Relaxed structures from a DFT study of these cases:
- an inhibitor layer of bis(dimethylamino)dimethylsilane (bound by SiMe2(NMe2)2 + H* → SiC4H12N* + C2H7N) on TiN(111), with a full layer of O in the places of the next N, and H on one O in three
- a full inhibitor layer of bis(dimethylamino)dimethylsilane (bound by SiMe2(NMe2)2 + H* → SiC4H12N* + C2H7N) on TiN(111), with a full layer of O in the places of the next N, and H on one O in three

They can include metastable forms and reference structures, such as a clean host or a free molecule. Learned potentials proposed many of the starting structures, and made any amorphous part.

A slab (H7N63O42Ti84), relaxed in r2SCAN+rVV10 with the first 84 atoms held:
196
Lattice="13.6884 0 0 -6.8442 11.8545 0 0 0 27.5" pbc="T T F"
O 4.563 0 6
O 1.629 0.565 6
O 12.385 1.129 6
O 9.452 1.694 6
O 6.518 2.258 6
O 3.585 2.823 6
O 0.652 3.387 6
O -2.281 3.952 6
O 8.474 4.516 6
O 5.541 5.081 6
O 2.607 5.645 6
O -0.326 6.21 6
O -3.259 6.774 6
O 7.496 7.339 6
O 4.563 7.903 6
O 1.63 8.467 6
O -1.304 9.032 6
O -4.237 9.597 6
O 6.518 10.161 6
O 3.585 10.726 6
O 0.652 11.29 6
Ti 9.126 0 6.95
Ti 6.192 0.565 6.95
Ti 3.259 1.129 6.95
Ti 0.326 1.694 6.95
Ti 11.081 2.258 6.95
Ti 8.148 2.823 6.95
Ti 5.215 3.387 6.95
Ti 2.281 3.952 6.95
Ti -0.652 4.516 6.95
Ti 10.103 5.081 6.95
Ti 7.17 5.645 6.95
Ti 4.237 6.21 6.95
Ti 1.304 6.774 6.95
Ti -1.63 7.339 6.95
Ti -4.563 7.903 6.95
Ti 6.192 8.467 6.95
Ti 3.259 9.032 6.95
Ti 0.326 9.597 6.95
Ti -2.607 10.161 6.95
Ti -5.541 10.726 6.95
Ti 5.215 11.29 6.95
N 0 0 8.169
N 10.755 0.565 8.169
N 7.822 1.129 8.169
N 4.889 1.694 8.169
N 1.956 2.258 8.169
N -0.978 2.823 8.169
N 9.777 3.387 8.169
N 6.844 3.952 8.169
N 3.911 4.516 8.169
N 0.978 5.081 8.169
N -1.956 5.645 8.169
N 8.8 6.21 8.169
N 5.866 6.774 8.169
N 2.933 7.339 8.169
N 0 7.903 8.169
N -2.933 8.467 8.169
N 7.822 9.032 8.169
N 4.889 9.597 8.169
N 1.956 10.161 8.169
N -0.978 10.726 8.169
N -3.911 11.29 8.169
Ti 4.563 0 9.389
Ti 1.629 0.565 9.389
Ti 12.385 1.129 9.389
Ti 9.452 1.694 9.389
Ti 6.518 2.258 9.389
Ti 3.585 2.823 9.389
Ti 0.652 3.387 9.389
Ti -2.281 3.952 9.389
Ti 8.474 4.516 9.389
Ti 5.541 5.081 9.389
Ti 2.607 5.645 9.389
Ti -0.326 6.21 9.389
Ti -3.259 6.774 9.389
Ti 7.496 7.339 9.389
Ti 4.563 7.903 9.389
Ti 1.63 8.467 9.389
Ti -1.304 9.032 9.389
Ti -4.237 9.597 9.389
Ti 6.518 10.161 9.389
Ti 3.585 10.726 9.389
Ti 0.652 11.29 9.389
N 9.124 0.002 10.612
N 6.2 0.565 10.613
N 3.261 1.124 10.612
N 0.325 1.695 10.613
N 11.089 2.257 10.611
N 8.15 2.818 10.612
N 5.213 3.388 10.611
N 2.288 3.952 10.613
N -0.65 4.512 10.611
N 10.102 5.082 10.613
N 7.177 5.646 10.613
N 4.238 6.205 10.612
N 1.303 6.776 10.612
N -1.623 7.339 10.613
N -4.56 7.899 10.611
N 6.192 8.469 10.612
N 3.267 9.032 10.612
N 0.328 9.592 10.611
N -2.609 10.163 10.612
N -5.534 10.726 10.612
N 5.216 11.286 10.612
Ti 10.759 0.563 11.833
Ti 7.828 1.128 11.85
Ti 4.894 1.69 11.833
Ti 1.96 2.256 11.833
Ti 9.784 3.382 11.833
Ti 6.849 3.95 11.834
Ti 0.983 5.077 11.833
Ti -1.95 5.642 11.833
Ti 8.806 6.21 11.85
Ti 5.872 6.771 11.832
Ti 2.938 7.337 11.834
Ti -2.927 8.465 11.832
Ti 7.827 9.03 11.832
Ti 1.961 10.157 11.833
Ti -0.973 10.723 11.834
Ti -6.839 11.851 11.834
Ti -0.974 2.823 11.852
Ti 3.917 4.515 11.852
Ti 0.005 7.902 11.851
Ti 4.894 9.595 11.851
Ti -3.906 11.288 11.853
N 1.643 0.554 13.068
N 12.39 1.138 13.068
N 9.444 1.688 13.067
N 6.531 2.248 13.067
N 3.591 2.831 13.068
N 0.644 3.381 13.067
N -2.269 3.941 13.068
N 8.48 4.524 13.066
N 5.534 5.075 13.067
N 2.62 5.634 13.067
N -0.32 6.219 13.068
N -3.266 6.769 13.066
N 7.509 7.329 13.068
N 4.569 7.912 13.068
N 1.622 8.462 13.067
N -1.291 9.021 13.067
N -4.231 9.606 13.068
N 6.511 10.155 13.066
N 3.598 10.714 13.067
N 0.658 11.299 13.067
N -2.289 11.849 13.067
Ti 0.392 1.638 14.248
Ti 5.279 3.334 14.246
Ti 10.168 5.024 14.247
Ti 4.257 6.286 14.25
Ti 1.37 6.72 14.248
Ti 6.257 8.413 14.246
Ti 0.344 9.673 14.25
Ti -2.541 10.108 14.247
Ti 2.347 11.801 14.248
Ti 6.117 0.537 14.252
Ti 3.279 1.206 14.251
Ti 11.007 2.23 14.25
Ti 8.167 2.9 14.25
Ti 2.205 3.923 14.251
Ti -0.633 4.593 14.25
Ti 7.093 5.615 14.252
Ti -1.705 7.31 14.251
Ti -4.545 7.981 14.251
Ti 3.184 9.004 14.252
Ti -5.616 10.698 14.251
Ti 5.233 11.368 14.25
O 10.762 0.56 15.269
O 4.896 1.69 15.269
O 1.962 2.254 15.268
O 9.784 3.385 15.268
O 6.851 3.948 15.268
O 0.985 5.078 15.268
O -1.949 5.641 15.267
O 5.874 6.771 15.268
O 2.94 7.335 15.268
O -2.927 8.465 15.268
O 7.829 9.028 15.268
O 1.963 10.158 15.268
O -0.97 10.723 15.268
O -6.837 11.852 15.269
O 7.827 1.126 15.382
O -0.972 2.818 15.381
O 3.916 4.512 15.381
O 8.805 6.206 15.38
O 0.005 7.899 15.381
O 4.895 9.592 15.381
O -3.906 11.286 15.38
H 7.83 1.125 16.345
H -0.971 2.814 16.344
H 3.916 4.508 16.344
H 8.808 6.205 16.343
H 0.006 7.897 16.344
H 4.899 9.589 16.343
H -3.906 11.281 16.343

A slab (C8H29N65O42Si2Ti84), relaxed in r2SCAN+rVV10 with the first 84 atoms held:
230
Lattice="13.6884 0 0 -6.8442 11.8545 0 0 0 27.5" pbc="T T F"
O 4.563 0 6
O 1.629 0.565 6
O 12.385 1.129 6
O 9.452 1.694 6
O 6.518 2.258 6
O 3.585 2.823 6
O 0.652 3.387 6
O -2.281 3.952 6
O 8.474 4.516 6
O 5.541 5.081 6
O 2.607 5.645 6
O -0.326 6.21 6
O -3.259 6.774 6
O 7.496 7.339 6
O 4.563 7.903 6
O 1.63 8.467 6
O -1.304 9.032 6
O -4.237 9.597 6
O 6.518 10.161 6
O 3.585 10.726 6
O 0.652 11.29 6
Ti 9.126 0 6.95
Ti 6.192 0.565 6.95
Ti 3.259 1.129 6.95
Ti 0.326 1.694 6.95
Ti 11.081 2.258 6.95
Ti 8.148 2.823 6.95
Ti 5.215 3.387 6.95
Ti 2.281 3.952 6.95
Ti -0.652 4.516 6.95
Ti 10.103 5.081 6.95
Ti 7.17 5.645 6.95
Ti 4.237 6.21 6.95
Ti 1.304 6.774 6.95
Ti -1.63 7.339 6.95
Ti -4.563 7.903 6.95
Ti 6.192 8.467 6.95
Ti 3.259 9.032 6.95
Ti 0.326 9.597 6.95
Ti -2.607 10.161 6.95
Ti -5.541 10.726 6.95
Ti 5.215 11.29 6.95
N 0 0 8.169
N 10.755 0.565 8.169
N 7.822 1.129 8.169
N 4.889 1.694 8.169
N 1.956 2.258 8.169
N -0.978 2.823 8.169
N 9.777 3.387 8.169
N 6.844 3.952 8.169
N 3.911 4.516 8.169
N 0.978 5.081 8.169
N -1.956 5.645 8.169
N 8.8 6.21 8.169
N 5.866 6.774 8.169
N 2.933 7.339 8.169
N 0 7.903 8.169
N -2.933 8.467 8.169
N 7.822 9.032 8.169
N 4.889 9.597 8.169
N 1.956 10.161 8.169
N -0.978 10.726 8.169
N -3.911 11.29 8.169
Ti 4.563 0 9.389
Ti 1.629 0.565 9.389
Ti 12.385 1.129 9.389
Ti 9.452 1.694 9.389
Ti 6.518 2.258 9.389
Ti 3.585 2.823 9.389
Ti 0.652 3.387 9.389
Ti -2.281 3.952 9.389
Ti 8.474 4.516 9.389
Ti 5.541 5.081 9.389
Ti 2.607 5.645 9.389
Ti -0.326 6.21 9.389
Ti -3.259 6.774 9.389
Ti 7.496 7.339 9.389
Ti 4.563 7.903 9.389
Ti 1.63 8.467 9.389
Ti -1.304 9.032 9.389
Ti -4.237 9.597 9.389
Ti 6.518 10.161 9.389
Ti 3.585 10.726 9.389
Ti 0.652 11.29 9.389
N 6.198 0.564 10.613
N 3.259 1.129 10.615
N 0.325 1.698 10.615
N 11.083 2.255 10.614
N 8.149 2.821 10.615
N 5.214 3.389 10.612
N 2.288 3.952 10.61
N -0.649 4.513 10.612
N 10.109 5.08 10.612
N 7.177 5.648 10.614
N 4.238 6.211 10.61
N 1.304 6.769 10.614
N -1.621 7.335 10.613
N -4.557 7.902 10.609
N 6.197 8.466 10.604
N 3.262 9.031 10.607
N 0.326 9.592 10.612
N -2.608 10.163 10.611
N -5.539 10.726 10.611
N 5.219 11.287 10.608
N 2.286 11.851 10.611
Ti 0.003 0.006 11.832
Ti 10.77 0.561 11.834
Ti 7.835 1.118 11.837
Ti 4.899 1.691 11.813
Ti 1.951 2.263 11.831
Ti -0.984 2.825 11.842
Ti 9.788 3.389 11.832
Ti 6.85 3.957 11.83
Ti 3.915 4.526 11.846
Ti 0.979 5.07 11.843
Ti -1.947 5.642 11.848
Ti 8.815 6.213 11.834
Ti 5.867 6.777 11.837
Ti 2.928 7.344 11.824
Ti 0.021 7.9 11.84
Ti -2.919 8.458 11.827
Ti 7.826 9.021 11.818
Ti 4.896 9.583 11.816
Ti 1.958 10.141 11.838
Ti -0.975 10.719 11.824
Ti -3.908 11.29 11.838
N 5.542 5.061 13.045
N 3.588 10.737 13.049
N 4.573 0.001 13.069
N 1.639 0.562 13.062
N 12.391 1.135 13.071
N 9.449 1.691 13.065
N 6.518 2.258 13.067
N 3.587 2.813 13.066
N 0.656 3.387 13.078
N -2.261 3.935 13.072
N 8.475 4.514 13.069
N 2.613 5.64 13.059
N -0.321 6.215 13.066
N -3.278 6.766 13.061
N 7.505 7.331 13.061
N 4.564 7.9 13.054
N 1.629 8.459 13.071
N -1.301 9.032 13.068
N -4.227 9.607 13.055
N 6.527 10.162 13.05
N 0.659 11.305 13.059
Ti 0.365 1.665 14.248
Ti 10.163 5.024 14.236
Ti 7.096 5.632 14.243
Ti 4.299 6.177 14.228
Ti 1.315 6.72 14.203
Ti -1.716 7.315 14.237
Ti -4.549 7.979 14.237
Ti 6.221 8.465 14.247
Ti 3.261 9.085 14.19
Ti 0.352 9.671 14.229
Ti 9.124 0.004 14.322
Ti 6.181 0.564 14.309
Ti 3.257 1.135 14.304
Ti 11.035 2.233 14.259
Ti 8.14 2.833 14.311
Ti 5.21 3.383 14.308
Ti 2.278 3.943 14.31
Ti -0.632 4.558 14.268
Ti -2.594 10.165 14.319
Ti -5.543 10.729 14.307
Ti 5.225 11.305 14.269
O 9.763 3.386 15.238
O 3.912 4.515 15.238
O -3.907 11.28 15.248
O 6.851 11.836 15.234
O 10.771 0.541 15.264
O 7.833 1.127 15.251
O 4.897 1.691 15.251
O 1.963 2.263 15.266
O 6.849 3.952 15.258
O 1.008 5.09 15.264
O -1.948 5.647 15.266
O 5.866 6.793 15.277
O -2.924 8.47 15.259
O 7.821 9.03 15.253
O 4.905 9.597 15.261
O 1.978 10.147 15.274
O -0.968 10.718 15.258
O 8.808 6.209 15.376
O -0.017 7.902 15.361
O -0.989 2.814 15.501
O 2.976 7.346 15.523
H 8.837 6.189 16.338
H -0.097 7.925 16.319
H 4.596 9.073 16.599
Si -1.085 2.796 17.22
Si 3.103 7.319 17.17
H 12.748 0.316 17.436
H 9.207 2.007 17.419
H 9.473 4.379 17.507
H -0.372 5.159 17.466
H 4.754 5.485 17.459
H 0.633 1.066 17.589
H 0.995 4.056 17.577
H 6.016 7.47 17.637
N 4.299 8.69 17.569
H -4.523 10.22 17.616
H 2.905 10.276 17.629
H 3.101 4.951 17.691
H 1.106 8.728 17.699
H 10.555 0.96 17.848
C -0.421 1.18 17.848
N 11.023 3.005 17.834
H -2.62 5.108 17.756
C -0.048 4.197 17.863
C 3.794 5.771 17.886
H 0.796 6.966 17.856
C 1.519 7.77 18.02
C 10.09 1.919 18.064
C 10.414 4.296 18.071
C 5.574 8.278 18.215
H 6.253 9.131 18.208
C 3.715 9.881 18.242
H -4.606 10.088 18.344
H 4.493 10.639 18.332
H -0.518 1.175 18.938
H -0.123 4.217 18.954
H 3.894 5.882 18.969
H 9.75 1.92 19.11
H 10.176 4.427 19.136
H 1.676 7.82 19.101
H 5.39 7.959 19.241
H 3.35 9.618 19.234

A slab (C4H18N64O42SiTi84), relaxed in r2SCAN+rVV10 with the first 84 atoms held:
213
Lattice="13.6884 0 0 -6.8442 11.8545 0 0 0 27.5" pbc="T T F"
O 4.563 0 6
O 1.629 0.565 6
O 12.385 1.129 6
O 9.452 1.694 6
O 6.518 2.258 6
O 3.585 2.823 6
O 0.652 3.387 6
O -2.281 3.952 6
O 8.474 4.516 6
O 5.541 5.081 6
O 2.607 5.645 6
O -0.326 6.21 6
O -3.259 6.774 6
O 7.496 7.339 6
O 4.563 7.903 6
O 1.63 8.467 6
O -1.304 9.032 6
O -4.237 9.597 6
O 6.518 10.161 6
O 3.585 10.726 6
O 0.652 11.29 6
Ti 9.126 0 6.95
Ti 6.192 0.565 6.95
Ti 3.259 1.129 6.95
Ti 0.326 1.694 6.95
Ti 11.081 2.258 6.95
Ti 8.148 2.823 6.95
Ti 5.215 3.387 6.95
Ti 2.281 3.952 6.95
Ti -0.652 4.516 6.95
Ti 10.103 5.081 6.95
Ti 7.17 5.645 6.95
Ti 4.237 6.21 6.95
Ti 1.304 6.774 6.95
Ti -1.63 7.339 6.95
Ti -4.563 7.903 6.95
Ti 6.192 8.467 6.95
Ti 3.259 9.032 6.95
Ti 0.326 9.597 6.95
Ti -2.607 10.161 6.95
Ti -5.541 10.726 6.95
Ti 5.215 11.29 6.95
N 0 0 8.169
N 10.755 0.565 8.169
N 7.822 1.129 8.169
N 4.889 1.694 8.169
N 1.956 2.258 8.169
N -0.978 2.823 8.169
N 9.777 3.387 8.169
N 6.844 3.952 8.169
N 3.911 4.516 8.169
N 0.978 5.081 8.169
N -1.956 5.645 8.169
N 8.8 6.21 8.169
N 5.866 6.774 8.169
N 2.933 7.339 8.169
N 0 7.903 8.169
N -2.933 8.467 8.169
N 7.822 9.032 8.169
N 4.889 9.597 8.169
N 1.956 10.161 8.169
N -0.978 10.726 8.169
N -3.911 11.29 8.169
Ti 4.563 0 9.389
Ti 1.629 0.565 9.389
Ti 12.385 1.129 9.389
Ti 9.452 1.694 9.389
Ti 6.518 2.258 9.389
Ti 3.585 2.823 9.389
Ti 0.652 3.387 9.389
Ti -2.281 3.952 9.389
Ti 8.474 4.516 9.389
Ti 5.541 5.081 9.389
Ti 2.607 5.645 9.389
Ti -0.326 6.21 9.389
Ti -3.259 6.774 9.389
Ti 7.496 7.339 9.389
Ti 4.563 7.903 9.389
Ti 1.63 8.467 9.389
Ti -1.304 9.032 9.389
Ti -4.237 9.597 9.389
Ti 6.518 10.161 9.389
Ti 3.585 10.726 9.389
Ti 0.652 11.29 9.389
N 6.199 0.564 10.614
N 3.261 1.128 10.613
N 0.325 1.697 10.615
N 11.082 2.255 10.614
N 8.147 2.821 10.615
N 5.215 3.39 10.613
N 2.288 3.952 10.609
N -0.648 4.513 10.611
N 10.108 5.08 10.613
N 7.177 5.647 10.614
N 4.238 6.212 10.611
N 1.305 6.77 10.613
N -1.622 7.337 10.611
N -4.558 7.902 10.61
N 6.197 8.466 10.605
N 3.262 9.03 10.608
N 0.326 9.591 10.613
N -2.608 10.163 10.611
N -5.538 10.724 10.61
N 5.219 11.286 10.608
N 2.285 11.85 10.61
Ti 0.004 0.002 11.831
Ti 10.769 0.558 11.833
Ti 7.839 1.119 11.843
Ti 4.899 1.692 11.812
Ti 1.954 2.263 11.825
Ti -0.984 2.824 11.839
Ti 9.785 3.39 11.83
Ti 6.852 3.957 11.834
Ti 3.914 4.527 11.848
Ti 0.981 5.073 11.84
Ti -1.948 5.642 11.845
Ti 8.814 6.213 11.835
Ti 5.867 6.777 11.838
Ti 2.928 7.344 11.826
Ti 0.02 7.896 11.845
Ti -2.92 8.459 11.825
Ti 7.826 9.021 11.821
Ti 4.896 9.583 11.818
Ti 1.957 10.142 11.835
Ti -0.975 10.718 11.822
Ti -3.912 11.292 11.844
N 5.542 5.061 13.047
N 4.575 0 13.068
N 1.645 0.555 13.058
N 12.392 1.132 13.068
N 9.442 1.692 13.064
N 6.519 2.26 13.07
N 3.587 2.813 13.066
N 0.658 3.388 13.075
N -2.262 3.935 13.071
N 8.477 4.511 13.076
N 2.612 5.639 13.062
N -0.321 6.223 13.061
N -3.279 6.765 13.06
N 7.503 7.33 13.062
N 4.564 7.899 13.055
N 1.629 8.46 13.071
N -1.303 9.035 13.067
N -4.228 9.606 13.057
N 6.527 10.164 13.057
N 3.588 10.737 13.051
N 0.658 11.303 13.058
Ti 0.386 1.644 14.229
Ti 11.009 2.223 14.245
Ti 10.165 5.02 14.242
Ti 7.096 5.633 14.246
Ti 4.299 6.176 14.229
Ti 1.314 6.718 14.206
Ti -1.718 7.319 14.232
Ti -4.552 7.977 14.234
Ti 6.22 8.464 14.25
Ti 3.26 9.086 14.187
Ti 0.351 9.673 14.23
Ti 9.121 0.002 14.322
Ti 6.179 0.566 14.308
Ti 3.261 1.133 14.303
Ti 8.141 2.833 14.326
Ti 5.211 3.383 14.308
Ti 2.275 3.943 14.317
Ti -0.623 4.59 14.256
Ti -2.596 10.164 14.321
Ti -5.541 10.728 14.315
Ti 5.228 11.31 14.281
O 3.911 4.515 15.239
O -3.902 11.282 15.247
O 10.768 0.543 15.264
O 7.831 1.125 15.252
O 4.898 1.692 15.251
O 1.963 2.261 15.258
O 9.78 3.383 15.263
O 6.848 3.953 15.261
O 0.998 5.083 15.288
O -1.948 5.649 15.262
O 5.864 6.793 15.28
O -2.925 8.471 15.259
O 7.822 9.027 15.26
O 4.902 9.595 15.263
O 1.976 10.144 15.274
O -0.968 10.717 15.257
O -6.841 11.849 15.258
O -0.973 2.817 15.38
O 8.808 6.208 15.374
O -0.021 7.904 15.356
O 2.967 7.343 15.52
H -0.963 2.796 16.342
H 8.83 6.217 16.336
H -0.116 7.913 16.313
H 4.569 9.066 16.589
Si 3.082 7.312 17.166
H 4.745 5.484 17.453
H -4.729 8.231 17.554
N 4.253 8.703 17.562
H 2.817 10.25 17.571
H 3.093 4.946 17.686
H 5.982 7.504 17.683
H 1.059 8.681 17.714
H 0.773 6.913 17.829
C 3.785 5.768 17.881
C 1.486 7.723 18.016
H 9.09 7.827 18.168
C 5.517 8.315 18.24
H 6.187 9.175 18.235
C 3.648 9.911 18.186
H 4.404 10.696 18.212
H 3.887 5.88 18.965
H 1.64 7.756 19.098
H 3.312 9.688 19.198
H 5.318 8.007 19.266
